Relaxed surfaces of Au2BeSiTe4 (I-4)

Miller indices refer to the conventional cell with roughly a = 6.2 Å, c = 11.4 Å. A slab's termination, or an adsorbate's site, needn't be the most stable one. Unless it was free, the lattice is the bulk crystal's, which may come from another functional.

A (101) slab (6 Au, 3 Be, 3 Si and 12 Te atoms), relaxed in r2SCAN with the first 10 atoms held:
24
Lattice="6.1353 0 0 -3.0676 6.5927 0 0 0 29.7297" pbc="T T F"
Au 0 6.321 11.738
Te -1.497 4.185 12.561
Be 0 2.31 13.096
Te 4.789 0.365 13.765
Si 3.068 4.893 14.454
Te 1.497 2.932 14.944
Au 3.068 0.883 15.811
Te -1.721 5.497 16.545
Au 0 3.466 17.169
Te 4.638 1.331 17.991
Te 1.556 0.403 7.253
Te -1.313 3.131 8.127
Be -0.359 5.315 8.442
Si 0.034 1.177 9.037
Te 1.623 5.744 9.665
Au 3.24 3.592 10.22
Te 1.368 1.794 11.147
Be 3.107 6.092 18.532
Te 1.76 4.095 19.18
Si 3.12 2.041 19.917
Te -1.406 6.557 20.362
Au -0.219 4.022 20.917
Au -0.153 1.199 21.678
Te 3.986 2.727 22.239

A (110) slab (12 Au, 6 Be, 6 Si and 24 Te atoms), relaxed in r2SCAN with the first 24 atoms held:
48
Lattice="8.6766 0 0 0 11.671 0 0 0 27.2748" pbc="T T F"
Te 6.666 1.41 11.361
Te 2.327 7.246 11.361
Be 0 0 11.468
Au 4.338 0 11.468
Au 0 5.835 11.468
Be 4.338 5.835 11.468
Te 2.011 1.41 11.575
Te 6.349 7.246 11.575
Te 4.231 4.425 13.479
Te 8.57 10.261 13.479
Si 2.169 2.918 13.637
Au 6.507 2.918 13.637
Au 2.169 8.753 13.637
Si 6.507 8.753 13.637
Te 0.107 4.425 13.796
Te 4.445 10.261 13.796
Te 2.327 1.41 15.7
Te 6.666 7.246 15.7
Au 0 0 15.807
Be 4.338 0 15.807
Be 0 5.835 15.807
Au 4.338 5.835 15.807
Te 6.349 1.41 15.913
Te 2.011 7.246 15.913
Te 5.967 1.743 7.125
Te 1.947 7.17 7.518
Au 7.717 0.064 7.959
Te 8.236 4.416 8.791
Te 3.953 10.663 8.83
Si 6.289 2.841 9.318
Si 2.249 8.873 9.276
Te 4.389 4.573 9.394
Be 1.422 5.889 9.418
Te 8.64 10.042 9.664
Au 1.899 3.634 9.849
Au 5.75 9.207 9.957
Au 2.927 3.372 17.318
Au 6.777 9.47 17.425
Te 0.037 4.206 17.611
Be 7.255 0.054 17.857
Te 4.287 10.408 17.881
Si 6.428 3.038 17.999
Si 2.387 8.676 17.957
Te 4.723 4.827 18.445
Te 0.441 10.252 18.484
Au 0.96 5.899 19.316
Te 6.73 1.335 19.757
Te 2.709 7.579 20.15

A (101) slab (12 Au, 6 Be, 6 Si and 24 Te atoms), relaxed in r2SCAN with the first 22 atoms held:
48
Lattice="7.2714 0 0 -2.0948 11.1251 0 0 0 30.5518" pbc="T T F"
Te 3.615 3.6 11.937
Te -1.068 9.162 11.937
Au 1.047 2.896 12.561
Au 3.636 8.459 12.561
Te -0.257 5.155 13.383
Te 2.332 10.717 13.383
Be 4.683 4.588 13.918
Be 0 10.15 13.918
Te 0.899 1.067 14.587
Te 3.488 6.629 14.587
Si 5.731 0.717 15.276
Si 1.047 6.28 15.276
Te 4.615 2.968 15.766
Te -0.068 8.53 15.766
Au 2.095 2.409 16.634
Au 4.683 7.971 16.634
Te 1.027 4.804 17.367
Te 3.615 10.367 17.367
Au 5.731 4.1 17.991
Au 1.047 9.663 17.991
Te 1.838 0.796 18.813
Te 4.426 6.359 18.813
Te 2.208 4.313 8.074
Te 4.706 9.504 8.269
Au 3.175 1.973 8.493
Te 1.239 10.559 8.823
Te 5.904 5.598 8.91
Be 0.157 3.807 9.254
Si -1.097 10.642 9.849
Si 3.647 5.208 10
Be 3.248 9.496 10.179
Te -0.167 1.775 10.421
Te 2.307 7.289 10.483
Au 4.674 0.634 10.902
Au -0.31 6.638 11.147
Be 6.791 0.222 19.387
Be 2.148 5.759 19.414
Te 5.624 2.278 20.025
Te 0.842 7.791 19.987
Si 3.157 1.999 20.699
Si 5.681 7.373 20.8
Te 4.414 9.607 21.134
Te 2.181 4.254 21.308
Au -0.478 4.159 21.572
Au 1.617 9.661 21.677
Au -0.974 10.793 22.4
Te 5.6 6.131 22.882
Te 3.347 0.831 22.973

A (001) slab (6 Au, 3 Be, 3 Si and 12 Te atoms), relaxed in r2SCAN with the first 14 atoms held:
24
Lattice="6.1353 0 0 0 6.1353 0 0 0 31.7665" pbc="T T F"
Te 4.638 1.346 11.555
Te 1.497 4.789 11.555
Be 0 0 12.965
Au 3.068 3.068 12.965
Te 1.346 1.497 14.376
Te 4.789 4.638 14.376
Au 3.068 0 15.883
Si 0 3.068 15.883
Te 4.565 1.721 17.391
Te 1.57 4.414 17.391
Au 0 0 18.801
Be 3.068 3.068 18.801
Te 1.721 1.57 20.211
Te 4.414 4.565 20.211
Au 6.133 0.003 8.275
Te 1.943 1.653 8.493
Te 4.188 4.487 8.491
Au 6.13 3.068 9.764
Si 3.066 0.001 10.055
Si 3.006 6.088 21.736
Au 5.945 2.663 21.753
Be 0.124 0.689 22.817
Te 1.338 4.915 23.219
Te 4.176 1.483 23.466

A (102) slab (10 Au, 5 Be, 5 Si and 20 Te atoms), relaxed in r2SCAN with the first 8 atoms held:
40
Lattice="6.1353 0 0 0 16.9345 0 0 0 22.975" pbc="T T F"
Te 1.497 4.018 11.358
Au 3.068 1.799 11.523
Si 3.068 6.033 11.523
Te 1.721 8.209 11.533
Be 3.068 10.266 11.523
Au 3.068 14.5 11.523
Te 1.57 12.214 11.617
Te 1.346 16.624 11.583
Te 1.774 12.846 6.811
Te 1.169 8.765 6.995
Te 1.001 4.169 7.127
Te 1.45 16.578 7.414
Au 2.48 2.147 7.845
Au 2.222 6.434 7.804
Be 2.73 14.662 8.048
Si 2.099 10.743 8.157
Au 0.391 12.232 9.146
Te 4.694 1.938 9.348
Be 0.027 4.056 9.294
Te 4.72 14.494 9.336
Te 4.467 5.935 9.391
Au 0.125 7.937 9.372
Te 4.251 10.383 9.403
Si 6.086 16.694 9.431
Te 5.037 1.721 13.542
Te 4.614 10.156 13.476
Te 4.352 6.326 13.65
Si 6.043 12.229 13.641
Be 6.111 16.454 13.593
Te 4.759 14.455 13.657
Au 0.26 4.686 13.775
Si 2.667 1.796 14.147
Au 1.029 7.809 14.058
Be 2.398 5.998 15.05
Au 2.475 14.284 15.093
Au 2.612 9.887 15.346
Te 1.575 16.787 15.38
Te 1.881 3.698 15.65
Te 1.161 12.139 15.808
Te 1.69 7.648 16.601
